Relaxed surfaces of Na2GaF5 (Cmcm)

Miller indices refer to the conventional cell with roughly a = 4.0 Å, b = 11.4 Å, c = 10.6 Å. A slab's termination, or an adsorbate's site, needn't be the most stable one. Unless it was free, the lattice is the bulk crystal's, which may come from another functional.

A (001) slab (10 F, 2 Ga and 4 Na atoms), relaxed in r2SCAN:
16
Lattice="3.9039 0 0 1.952 5.6195 0 0 0 23.8665" pbc="T T F"
F 3.904 1.094 7.804
Na 1.952 4.595 8.035
F 3.904 3.718 8.328
Ga 3.904 2.105 9.309
F 1.952 2.313 9.395
F 3.904 0.556 10.404
F 3.904 3.148 10.9
Na 1.952 4.109 11.358
Na 3.904 1.511 12.509
F 1.952 2.472 12.966
F 1.952 5.063 13.463
F 3.904 3.307 14.471
Ga 1.952 3.515 14.558
F 1.951 1.902 15.538
Na 3.903 1.024 15.831
F 1.952 4.526 16.062

A (110) slab (30 F, 6 Ga and 12 Na atoms), relaxed in r2SCAN with the first 16 atoms held:
48
Lattice="5.9488 0 0 0 10.4402 0 0 0 24.5266" pbc="T T F"
F 0.031 7.83 11.098
F 0.424 1.221 11.234
F 0.424 3.999 11.234
Ga 1.646 2.61 11.658
Na 1.909 5.917 11.75
Na 1.909 9.743 11.75
F 2.868 1.297 12.083
F 2.868 3.923 12.083
F 3.905 6.517 12.443
F 3.905 9.143 12.443
Na 4.865 0.697 12.777
Na 4.865 4.523 12.777
Ga 5.128 7.83 12.868
F 0.401 6.441 13.293
F 0.401 9.219 13.293
F 0.794 2.61 13.429
F 1.871 1.255 7.48
F 1.871 3.966 7.48
F 1.694 7.83 7.574
Na 3.165 5.982 7.995
Na 3.165 9.678 7.995
Ga 2.954 2.61 8.103
F 4.248 1.319 8.284
F 4.248 3.901 8.284
F 5.266 6.541 8.618
F 5.266 9.119 8.618
Na 0.28 0.655 9.022
Na 0.28 4.565 9.022
Ga 0.577 7.83 9.102
F 1.69 6.368 9.651
F 1.69 9.292 9.651
F 2.106 2.61 9.768
F 4.667 7.83 14.758
F 5.083 1.148 14.875
F 5.083 4.072 14.875
Ga 0.248 2.61 15.424
Na 0.545 5.875 15.504
Na 0.545 9.785 15.504
F 1.508 1.321 15.909
F 1.508 3.899 15.909
F 2.525 6.539 16.243
F 2.525 9.122 16.243
Ga 3.82 7.83 16.423
Na 3.609 0.762 16.532
Na 3.609 4.458 16.532
F 5.079 2.61 16.953
F 4.903 6.475 17.046
F 4.903 9.186 17.046

A (100) slab (60 F, 12 Ga and 24 Na atoms), relaxed in r2SCAN with the first 32 atoms held:
96
Lattice="10.4402 0 0 0 11.239 0 0 0 24.5798" pbc="T T F"
F 1.297 0.549 11.314
F 3.923 0.549 11.314
Na 5.917 1.565 11.314
Na 9.743 1.565 11.314
Ga 2.61 1.843 11.314
F 1.221 3.137 11.314
F 3.999 3.137 11.314
F 7.83 3.552 11.314
F 2.61 7.687 11.314
F 6.441 8.102 11.314
F 9.219 8.102 11.314
Ga 7.83 9.396 11.314
Na 0.697 9.674 11.314
Na 4.523 9.674 11.314
F 6.517 10.69 11.314
F 9.143 10.69 11.314
F 2.61 2.067 13.266
F 6.441 2.482 13.266
F 9.219 2.482 13.266
Ga 7.83 3.776 13.266
Na 0.697 4.055 13.266
Na 4.523 4.055 13.266
F 6.517 5.071 13.266
F 9.143 5.071 13.266
F 1.297 6.168 13.266
F 3.923 6.168 13.266
Na 5.917 7.184 13.266
Na 9.743 7.184 13.266
Ga 2.61 7.463 13.266
F 1.221 8.757 13.266
F 3.999 8.757 13.266
F 7.83 9.172 13.266
F 1.324 0.458 7.181
F 3.896 0.458 7.181
F 6.545 10.781 7.181
F 9.116 10.781 7.181
Na 5.949 1.72 7.335
Na 9.711 1.72 7.335
F 1.26 2.976 7.317
F 3.96 2.976 7.317
F 6.48 8.263 7.317
F 9.18 8.263 7.317
Na 0.729 9.519 7.335
Na 4.491 9.519 7.335
F 7.83 3.152 7.439
F 2.61 8.087 7.439
Ga 2.61 1.734 7.521
Ga 7.83 9.505 7.521
F 6.536 5.015 9.24
F 9.125 5.015 9.24
F 1.315 6.224 9.24
F 3.905 6.224 9.24
Ga 7.83 3.677 9.265
Na 0.7 4.085 9.287
Na 4.52 4.085 9.287
Na 5.92 7.154 9.287
Na 9.74 7.154 9.287
Ga 2.61 7.561 9.265
F 2.61 1.959 9.369
F 6.371 2.442 9.401
F 9.29 2.442 9.401
F 1.15 8.797 9.401
F 4.07 8.797 9.401
F 7.83 9.28 9.369
F 1.15 3.178 15.178
F 4.07 3.178 15.178
F 7.83 3.66 15.21
F 2.61 7.579 15.21
F 6.371 8.061 15.178
F 9.29 8.061 15.178
F 1.315 0.605 15.34
F 3.905 0.605 15.34
Na 5.92 1.535 15.293
Na 9.74 1.535 15.293
Ga 2.61 1.942 15.315
Ga 7.83 9.297 15.315
Na 0.7 9.704 15.293
Na 4.52 9.704 15.293
F 6.536 10.634 15.34
F 9.125 10.634 15.34
F 2.61 2.468 17.14
Ga 7.83 3.886 17.059
Ga 2.61 7.353 17.059
F 7.83 8.771 17.14
Na 0.729 3.9 17.245
Na 4.491 3.9 17.245
Na 5.949 7.339 17.245
Na 9.711 7.339 17.245
F 6.48 2.644 17.262
F 9.18 2.644 17.262
F 1.26 8.595 17.262
F 3.96 8.595 17.262
F 6.545 5.162 17.399
F 9.116 5.162 17.399
F 1.324 6.077 17.399
F 3.896 6.077 17.399

A (010) slab (20 F, 4 Ga and 8 Na atoms), relaxed in r2SCAN:
32
Lattice="3.9039 0 0 0 10.4402 0 0 0 24.9612" pbc="T T F"
F 0 1.259 7.484
F 0 3.961 7.484
Na 0 5.776 8.563
Na 0 9.884 8.563
Ga 0 2.61 8.691
F 1.952 2.61 9.038
F 1.952 6.479 9.234
F 1.952 9.182 9.234
F 0 1.23 10.07
F 0 3.99 10.07
F 0 7.83 10.351
Ga 1.952 7.83 10.562
Na 1.952 0.802 10.971
Na 1.952 4.418 10.971
F 1.952 6.501 11.838
F 1.952 9.16 11.838
F 1.952 1.281 13.124
F 1.952 3.94 13.124
Na 1.952 6.022 13.99
Na 1.952 9.638 13.99
Ga 1.952 2.61 14.399
F 0 2.61 14.61
F 0 6.45 14.891
F 0 9.21 14.891
F 1.952 1.259 15.727
F 1.952 3.962 15.727
F 1.952 7.83 15.923
Ga 0 7.83 16.27
Na 0 0.556 16.398
Na 0 4.664 16.398
F 0 6.479 17.478
F 0 9.181 17.478
